Relaxed point defects in NiGeSb (Pbca)

Each is one defect in a periodic cell, named by the atoms that it adds and removes. Nearby atoms may have rearranged, and its site needn't be the most stable one. Unless it was free, the lattice is the bulk crystal's, which may come from another functional.

One interstitial H atom (Ge16HNi16Sb16), relaxed in r2SCAN with the lattice free:
49
Lattice="-6.2319 -6.3128 0.0079 6.2337 -0.0154 10.9288 -24.9357 0.0353 -21.857" pbc="T T T"
Ni -28.053 -5.601 -17.577
Ni -24.932 -2.443 -17.576
Ge -25.926 -4.589 -17.237
Ge -22.809 -4.828 -15.554
Ni -21.807 -0.659 -15.243
Sb -25.683 -6.18 -14.486
Sb -21.067 -3.02 -14.493
Sb -22.587 -6.187 -12.844
Sb -17.945 -3.04 -12.838
Ni -21.859 -3.809 -12.117
Ni -18.7 -0.67 -12.116
Ge -19.756 -4.797 -11.803
Ge -20.831 -1.68 -11.768
Ge -17.711 -1.441 -10.099
Ge -16.519 -4.565 -10.037
Ni -18.693 -5.611 -9.772
Ni -15.573 -2.434 -9.744
Sb -19.453 -3.245 -9.022
Sb -14.832 -0.083 -9.022
Sb -16.35 -3.249 -7.361
Sb -11.704 -0.102 -7.388
Ni -15.589 -5.621 -6.639
Ni -12.456 -2.465 -6.649
Ge -13.455 -4.617 -6.291
Ge -14.582 -1.448 -6.317
Ge -10.34 -4.837 -4.644
Ge -11.472 -1.69 -4.631
Ni -12.472 -3.831 -4.283
Ni -9.343 -0.676 -4.282
Sb -8.593 -3.041 -3.551
Sb -13.218 -6.191 -3.542
Sb -10.047 -6.199 -1.966
Sb -5.485 -3.041 -1.92
Ni -9.356 -3.842 -1.175
Ni -6.208 -0.676 -1.159
Ge -7.22 -4.849 -0.836
Ge -8.371 -1.686 -0.844
H -11.676 -5.941 -0.195
Ge -4.115 -4.629 0.833
Ge -5.275 -1.57 0.914
Ni -6.247 -5.638 1.18
Ni -3.11 -2.486 1.176
Sb -7.033 -3.309 1.941
Sb -2.363 -0.127 1.916
Sb 0.758 -0.115 3.543
Sb -3.866 -3.273 3.553
Ge -2.125 -1.469 4.631
Ge 0.992 -1.701 6.29
Ni -0.006 -3.848 6.64
